Relaxed structures from a DFT study of ZnEt2 adsorbed on 4H-SiC(0001), with one H on each top Si atom

They can include metastable forms and reference structures, such as a clean host or a free molecule. Learned potentials proposed many of the starting structures, and made any amorphous part.

A slab (C80H48Si76Zn), relaxed in r2SCAN+rVV10 with the first 57 atoms held:
205
Lattice="13.4033 0 0 -6.7016 11.6076 0 0 0 35" pbc="T T F"
H 0 0 5
H 5.291 0.611 5
H 10.582 1.222 5
H 2.469 1.833 5
H 7.76 2.444 5
H -0.353 3.055 5
H 4.938 3.666 5
H 10.229 4.277 5
H 2.116 4.887 5
H 7.407 5.498 5
H -0.705 6.109 5
H 4.585 6.72 5
H -3.527 7.331 5
H 1.764 7.942 5
H 7.054 8.553 5
H -1.058 9.164 5
H 4.233 9.775 5
H -3.88 10.386 5
H 1.411 10.997 5
C 0 0 6.098
C 5.291 0.611 6.098
C 10.582 1.222 6.098
C 2.469 1.833 6.098
C 7.76 2.444 6.098
C -0.353 3.055 6.098
C 4.938 3.666 6.098
C 10.229 4.277 6.098
C 2.116 4.887 6.098
C 7.407 5.498 6.098
C -0.705 6.109 6.098
C 4.585 6.72 6.098
C -3.527 7.331 6.098
C 1.764 7.942 6.098
C 7.054 8.553 6.098
C -1.058 9.164 6.098
C 4.233 9.775 6.098
C -3.88 10.386 6.098
C 1.411 10.997 6.098
Si 3.527 0.407 6.729
Si 8.818 1.018 6.729
Si 0.705 1.629 6.729
Si 5.996 2.24 6.729
Si 11.287 2.851 6.729
Si 3.175 3.462 6.729
Si 8.465 4.073 6.729
Si 0.353 4.684 6.729
Si 5.644 5.295 6.729
Si -2.469 5.906 6.729
Si 2.822 6.517 6.729
Si 8.113 7.128 6.729
Si 0 7.738 6.729
Si 5.291 8.349 6.729
Si -2.822 8.96 6.729
Si 2.469 9.571 6.729
Si -5.644 10.182 6.729
Si -0.353 10.793 6.729
Si 4.938 11.404 6.729
C 3.527 0.407 8.617
C 8.818 1.018 8.617
C 0.705 1.629 8.617
C 5.996 2.24 8.617
C 11.287 2.851 8.617
C 3.174 3.462 8.617
C 8.465 4.073 8.617
C 0.353 4.684 8.617
C 5.644 5.295 8.617
C -2.469 5.906 8.617
C 2.822 6.516 8.617
C 8.113 7.128 8.617
C 0 7.738 8.617
C 5.291 8.349 8.617
C -2.822 8.96 8.617
C 2.469 9.571 8.617
C -5.644 10.182 8.617
C -0.353 10.793 8.617
C 4.938 11.404 8.617
Si 0 0 9.246
Si 5.291 0.611 9.245
Si 10.582 1.222 9.246
Si 2.469 1.833 9.245
Si 7.76 2.443 9.244
Si -0.353 3.054 9.246
Si 4.938 3.666 9.245
Si 10.229 4.277 9.246
Si 2.116 4.887 9.245
Si 7.407 5.499 9.245
Si -0.705 6.109 9.246
Si 4.585 6.72 9.245
Si -3.527 7.331 9.246
Si 1.764 7.942 9.246
Si 7.055 8.553 9.246
Si -1.058 9.164 9.246
Si 4.233 9.775 9.246
Si -3.88 10.386 9.246
Si 1.411 10.996 9.245
C 0 0 11.13
C 5.291 0.611 11.128
C 10.582 1.222 11.129
C 2.469 1.833 11.129
C 7.76 2.443 11.127
C -0.352 3.054 11.129
C 4.938 3.665 11.127
C 10.229 4.277 11.129
C 2.116 4.887 11.129
C 7.408 5.499 11.128
C -0.705 6.109 11.129
C 4.586 6.72 11.129
C -3.527 7.331 11.129
C 1.764 7.942 11.129
C 7.054 8.553 11.129
C -1.058 9.164 11.129
C 4.233 9.775 11.129
C -3.88 10.386 11.129
C 1.411 10.996 11.129
Si 1.764 0.204 11.765
Si 7.054 0.814 11.762
Si 12.345 1.426 11.764
Si 4.233 2.036 11.762
Si 9.524 2.647 11.763
Si 1.411 3.258 11.764
Si 6.702 3.869 11.759
Si -1.41 4.48 11.763
Si 3.88 5.091 11.762
Si 9.171 5.702 11.764
Si 1.058 6.313 11.764
Si 6.349 6.924 11.763
Si -1.763 7.535 11.764
Si 3.527 8.146 11.764
Si -4.585 8.757 11.764
Si 0.706 9.367 11.764
Si 5.997 9.978 11.764
Si -2.116 10.589 11.764
Si 3.175 11.2 11.764
C 6.702 3.869 13.648
C 1.764 0.204 13.657
C 7.054 0.814 13.654
C 12.345 1.426 13.657
C 4.233 2.036 13.654
C 9.523 2.647 13.656
C 1.411 3.258 13.657
C -1.41 4.48 13.654
C 3.88 5.091 13.653
C 9.17 5.702 13.657
C 1.059 6.312 13.657
C 6.349 6.923 13.656
C -1.763 7.534 13.656
C 3.528 8.145 13.656
C -4.585 8.757 13.656
C 0.706 9.367 13.657
C 5.997 9.978 13.657
C -2.116 10.589 13.656
C 3.175 11.2 13.656
Si 0 0 14.274
Si 5.291 0.611 14.271
Si 10.581 1.222 14.273
Si 2.47 1.834 14.274
Si 7.758 2.444 14.265
Si -0.353 3.055 14.273
Si 4.94 3.666 14.265
Si 10.231 4.277 14.272
Si 2.117 4.887 14.274
Si 7.406 5.495 14.268
Si -0.706 6.108 14.273
Si 4.585 6.719 14.271
Si -3.527 7.332 14.273
Si 1.764 7.941 14.273
Si 7.055 8.552 14.273
Si -1.058 9.164 14.273
Si 4.233 9.774 14.273
Si -3.88 10.386 14.273
Si 1.411 10.997 14.272
H 0 0 15.764
H 5.295 0.61 15.761
H 10.58 1.223 15.764
H 2.475 1.835 15.765
H 7.746 2.446 15.759
H -0.354 3.057 15.764
H 4.951 3.67 15.752
H 10.238 4.278 15.759
H 2.122 4.887 15.764
H 7.395 5.483 15.761
H -0.707 6.107 15.764
H 4.586 6.717 15.762
H -3.526 7.333 15.764
H 1.764 7.942 15.764
H 7.055 8.55 15.764
H -1.058 9.164 15.763
H 4.232 9.774 15.763
H -3.879 10.386 15.764
H 1.41 11.001 15.763
H 4.913 2.288 17.645
H 9.457 3.104 17.641
H 9 5.622 17.566
H 4.421 4.8 17.72
Zn 7.085 3.274 18.429
C 5.188 2.904 18.508
C 8.985 3.631 18.479
C 9.377 5.113 18.457
H -2.94 5.251 18.465
H 3.225 3.874 18.616
C 4.286 4.141 18.583
H 8.977 5.65 19.321
H 5.017 2.269 19.385
H 9.386 3.157 19.383
H 4.494 4.74 19.473

A slab (C80H48Si76Zn), relaxed in r2SCAN+rVV10 with the first 57 atoms held:
205
Lattice="13.4033 0 0 -6.7016 11.6076 0 0 0 35" pbc="T T F"
H 0 0 5
H 5.291 0.611 5
H 10.582 1.222 5
H 2.469 1.833 5
H 7.76 2.444 5
H -0.353 3.055 5
H 4.938 3.666 5
H 10.229 4.277 5
H 2.116 4.887 5
H 7.407 5.498 5
H -0.705 6.109 5
H 4.585 6.72 5
H -3.527 7.331 5
H 1.764 7.942 5
H 7.054 8.553 5
H -1.058 9.164 5
H 4.233 9.775 5
H -3.88 10.386 5
H 1.411 10.997 5
C 0 0 6.098
C 5.291 0.611 6.098
C 10.582 1.222 6.098
C 2.469 1.833 6.098
C 7.76 2.444 6.098
C -0.353 3.055 6.098
C 4.938 3.666 6.098
C 10.229 4.277 6.098
C 2.116 4.887 6.098
C 7.407 5.498 6.098
C -0.705 6.109 6.098
C 4.585 6.72 6.098
C -3.527 7.331 6.098
C 1.764 7.942 6.098
C 7.054 8.553 6.098
C -1.058 9.164 6.098
C 4.233 9.775 6.098
C -3.88 10.386 6.098
C 1.411 10.997 6.098
Si 3.527 0.407 6.729
Si 8.818 1.018 6.729
Si 0.705 1.629 6.729
Si 5.996 2.24 6.729
Si 11.287 2.851 6.729
Si 3.175 3.462 6.729
Si 8.465 4.073 6.729
Si 0.353 4.684 6.729
Si 5.644 5.295 6.729
Si -2.469 5.906 6.729
Si 2.822 6.517 6.729
Si 8.113 7.128 6.729
Si 0 7.738 6.729
Si 5.291 8.349 6.729
Si -2.822 8.96 6.729
Si 2.469 9.571 6.729
Si -5.644 10.182 6.729
Si -0.353 10.793 6.729
Si 4.938 11.404 6.729
C 3.527 0.407 8.617
C 8.818 1.018 8.617
C 0.705 1.629 8.617
C 5.996 2.24 8.617
C 11.287 2.851 8.617
C 3.175 3.462 8.617
C 8.465 4.073 8.617
C 0.353 4.684 8.617
C 5.644 5.295 8.617
C -2.469 5.906 8.617
C 2.822 6.517 8.617
C 8.113 7.127 8.617
C 0 7.738 8.617
C 5.291 8.349 8.617
C -2.822 8.96 8.617
C 2.469 9.571 8.617
C -5.644 10.182 8.617
C -0.353 10.793 8.617
C 4.938 11.404 8.617
Si 0 0.001 9.245
Si 5.291 0.611 9.246
Si 10.582 1.222 9.245
Si 2.469 1.833 9.245
Si 7.76 2.443 9.245
Si -0.353 3.055 9.246
Si 4.938 3.666 9.245
Si 10.229 4.277 9.246
Si 2.116 4.887 9.246
Si 7.407 5.498 9.245
Si -0.706 6.109 9.246
Si 4.585 6.72 9.245
Si -3.527 7.331 9.246
Si 1.763 7.942 9.245
Si 7.055 8.553 9.245
Si -1.058 9.164 9.246
Si 4.232 9.775 9.245
Si -3.88 10.386 9.245
Si 1.411 10.997 9.245
C 0 0.001 11.127
C 5.291 0.611 11.129
C 10.582 1.222 11.129
C 2.469 1.833 11.129
C 7.76 2.443 11.129
C -0.353 3.055 11.129
C 4.938 3.666 11.129
C 10.229 4.277 11.129
C 2.116 4.888 11.129
C 7.407 5.498 11.129
C -0.706 6.109 11.129
C 4.585 6.72 11.129
C -3.527 7.331 11.129
C 1.763 7.942 11.129
C 7.055 8.553 11.128
C -1.058 9.164 11.129
C 4.232 9.775 11.128
C -3.88 10.386 11.129
C 1.411 10.997 11.129
Si 1.763 0.204 11.763
Si 7.054 0.814 11.764
Si 12.345 1.426 11.764
Si 4.233 2.036 11.764
Si 9.523 2.647 11.764
Si 1.411 3.259 11.764
Si 6.702 3.869 11.763
Si -1.411 4.48 11.764
Si 3.88 5.091 11.764
Si 9.171 5.702 11.764
Si 1.058 6.313 11.764
Si 6.349 6.924 11.762
Si -1.764 7.535 11.765
Si 3.527 8.145 11.763
Si -4.585 8.757 11.764
Si 0.705 9.368 11.764
Si 5.996 9.979 11.759
Si -2.116 10.589 11.763
Si 3.174 11.201 11.763
C 5.997 9.98 13.647
C 1.763 0.204 13.655
C 7.055 0.814 13.657
C 12.345 1.425 13.656
C 4.233 2.036 13.656
C 9.524 2.647 13.656
C 1.411 3.259 13.656
C 6.701 3.868 13.654
C -1.411 4.48 13.656
C 3.88 5.091 13.657
C 9.17 5.702 13.656
C 1.058 6.313 13.655
C 6.349 6.924 13.654
C -1.765 7.535 13.657
C 3.527 8.145 13.655
C -4.586 8.757 13.657
C 0.705 9.368 13.655
C -2.116 10.59 13.654
C 3.175 11.2 13.655
Si 5.291 0.611 14.273
Si 10.581 1.221 14.273
Si 2.469 1.833 14.273
Si 7.76 2.443 14.273
Si -0.353 3.055 14.273
Si 4.939 3.665 14.272
Si 10.228 4.277 14.273
Si 2.116 4.888 14.273
Si 7.407 5.497 14.27
Si -0.706 6.109 14.273
Si 4.586 6.721 14.27
Si -3.529 7.331 14.276
Si 1.762 7.942 14.271
Si 7.051 8.555 14.266
Si -1.058 9.164 14.273
Si 4.235 9.775 14.266
Si -3.879 10.387 14.271
Si 1.412 10.996 14.274
Si 6.701 11.606 14.27
H 5.29 0.61 15.763
H 10.581 1.22 15.763
H 2.468 1.832 15.763
H 7.759 2.445 15.763
H -0.353 3.054 15.763
H 4.94 3.667 15.763
H 10.228 4.277 15.764
H 2.116 4.89 15.763
H 7.403 5.492 15.76
H -0.704 6.109 15.763
H 4.592 6.724 15.764
H -3.533 7.331 15.766
H 1.757 7.94 15.761
H 7.034 8.562 15.757
H -1.059 9.166 15.764
H 4.251 9.774 15.754
H -3.874 10.393 15.76
H 1.416 10.993 15.765
H 6.699 11.597 15.762
H 3.247 8.459 17.537
H 7.605 6.933 17.624
H -5.028 9.368 17.61
H 4.034 10.877 17.79
Zn 5.584 8.197 18.404
C 3.749 8.806 18.447
C 7.421 7.598 18.475
H -3.92 8.344 18.512
C -4.946 8.727 18.492
C 3.565 10.319 18.605
H 2.508 10.603 18.618
H 3.249 8.284 19.271
H 7.538 6.972 19.368
H -5.063 9.374 19.365
H 4.006 10.687 19.535

A slab (C76H38Si76), relaxed in r2SCAN+rVV10 with the first 57 atoms held:
190
Lattice="13.4033 0 0 -6.7016 11.6076 0 0 0 28" pbc="T T F"
H 0 0 5
H 5.291 0.611 5
H 10.582 1.222 5
H 2.469 1.833 5
H 7.76 2.444 5
H -0.353 3.055 5
H 4.938 3.666 5
H 10.229 4.277 5
H 2.116 4.887 5
H 7.407 5.498 5
H -0.705 6.109 5
H 4.585 6.72 5
H -3.527 7.331 5
H 1.764 7.942 5
H 7.054 8.553 5
H -1.058 9.164 5
H 4.233 9.775 5
H -3.88 10.386 5
H 1.411 10.997 5
C 0 0 6.098
C 5.291 0.611 6.098
C 10.582 1.222 6.098
C 2.469 1.833 6.098
C 7.76 2.444 6.098
C -0.353 3.055 6.098
C 4.938 3.666 6.098
C 10.229 4.277 6.098
C 2.116 4.887 6.098
C 7.407 5.498 6.098
C -0.705 6.109 6.098
C 4.585 6.72 6.098
C -3.527 7.331 6.098
C 1.764 7.942 6.098
C 7.054 8.553 6.098
C -1.058 9.164 6.098
C 4.233 9.775 6.098
C -3.88 10.386 6.098
C 1.411 10.997 6.098
Si 3.527 0.407 6.729
Si 8.818 1.018 6.729
Si 0.705 1.629 6.729
Si 5.996 2.24 6.729
Si 11.287 2.851 6.729
Si 3.175 3.462 6.729
Si 8.465 4.073 6.729
Si 0.353 4.684 6.729
Si 5.644 5.295 6.729
Si -2.469 5.906 6.729
Si 2.822 6.517 6.729
Si 8.113 7.128 6.729
Si 0 7.738 6.729
Si 5.291 8.349 6.729
Si -2.822 8.96 6.729
Si 2.469 9.571 6.729
Si -5.644 10.182 6.729
Si -0.353 10.793 6.729
Si 4.938 11.404 6.729
C 3.527 0.407 8.617
C 8.818 1.018 8.617
C 0.705 1.629 8.617
C 5.996 2.24 8.617
C 11.287 2.851 8.617
C 3.175 3.462 8.617
C 8.465 4.073 8.617
C 0.353 4.684 8.617
C 5.644 5.295 8.617
C -2.469 5.906 8.617
C 2.822 6.517 8.617
C 8.113 7.128 8.617
C 0 7.738 8.617
C 5.291 8.349 8.617
C -2.822 8.96 8.617
C 2.469 9.571 8.617
C -5.644 10.182 8.617
C -0.353 10.793 8.617
C 4.938 11.404 8.617
Si 0 0 9.245
Si 5.291 0.611 9.245
Si 10.582 1.222 9.245
Si 2.469 1.833 9.245
Si 7.76 2.444 9.245
Si -0.353 3.055 9.245
Si 4.938 3.666 9.245
Si 10.229 4.277 9.245
Si 2.116 4.888 9.245
Si 7.407 5.498 9.245
Si -0.705 6.109 9.245
Si 4.585 6.72 9.245
Si -3.527 7.331 9.245
Si 1.764 7.942 9.245
Si 7.054 8.553 9.245
Si -1.058 9.164 9.245
Si 4.233 9.775 9.245
Si -3.88 10.386 9.245
Si 1.411 10.997 9.245
C 0 0 11.129
C 5.291 0.611 11.129
C 10.582 1.222 11.128
C 2.469 1.833 11.128
C 7.76 2.444 11.129
C -0.353 3.055 11.128
C 4.938 3.666 11.129
C 10.229 4.277 11.128
C 2.116 4.888 11.129
C 7.407 5.498 11.129
C -0.705 6.109 11.128
C 4.585 6.72 11.128
C -3.527 7.331 11.128
C 1.763 7.942 11.129
C 7.054 8.553 11.128
C -1.058 9.164 11.128
C 4.233 9.775 11.128
C -3.88 10.386 11.129
C 1.411 10.997 11.128
Si 1.764 0.204 11.763
Si 7.054 0.814 11.763
Si 12.345 1.426 11.763
Si 4.233 2.036 11.763
Si 9.523 2.647 11.763
Si 1.411 3.258 11.763
Si 6.702 3.869 11.763
Si -1.411 4.48 11.763
Si 3.88 5.091 11.763
Si 9.171 5.702 11.763
Si 1.058 6.313 11.764
Si 6.349 6.924 11.763
Si -1.764 7.535 11.762
Si 3.527 8.146 11.763
Si -4.585 8.757 11.763
Si 0.705 9.368 11.762
Si 5.996 9.978 11.763
Si -2.116 10.589 11.764
Si 3.175 11.2 11.763
C 1.764 0.203 13.654
C 7.055 0.814 13.656
C 12.345 1.425 13.655
C 4.233 2.036 13.655
C 9.524 2.647 13.655
C 1.411 3.258 13.655
C 6.702 3.869 13.655
C -1.411 4.481 13.655
C 3.88 5.091 13.655
C 9.171 5.702 13.655
C 1.058 6.314 13.657
C 6.349 6.924 13.655
C -1.763 7.535 13.653
C 3.526 8.146 13.656
C -4.585 8.756 13.655
C 0.705 9.368 13.653
C 5.996 9.978 13.655
C -2.116 10.588 13.657
C 3.174 11.2 13.654
Si 0 0 14.271
Si 5.291 0.611 14.271
Si 10.581 1.221 14.271
Si 2.469 1.832 14.27
Si 7.76 2.444 14.271
Si -0.353 3.055 14.271
Si 4.938 3.666 14.271
Si 10.229 4.277 14.271
Si 2.116 4.888 14.271
Si 7.407 5.499 14.271
Si -0.706 6.11 14.272
Si 4.585 6.72 14.271
Si -3.526 7.332 14.271
Si 1.763 7.944 14.272
Si 7.054 8.553 14.271
Si -1.057 9.163 14.272
Si 4.232 9.775 14.271
Si -3.88 10.385 14.272
Si 1.411 10.996 14.271
H 0.001 0 15.761
H 5.29 0.613 15.762
H 10.581 1.22 15.761
H 2.469 1.831 15.761
H 7.76 2.444 15.761
H -0.353 3.055 15.761
H 4.937 3.667 15.761
H 10.23 4.277 15.761
H 2.119 4.886 15.761
H 7.406 5.5 15.761
H -0.712 6.112 15.762
H 4.588 6.719 15.761
H -3.523 7.333 15.761
H 1.759 7.952 15.763
H 7.054 8.552 15.761
H -1.051 9.156 15.762
H 4.23 9.775 15.762
H -3.884 10.387 15.762
H 1.414 10.991 15.761
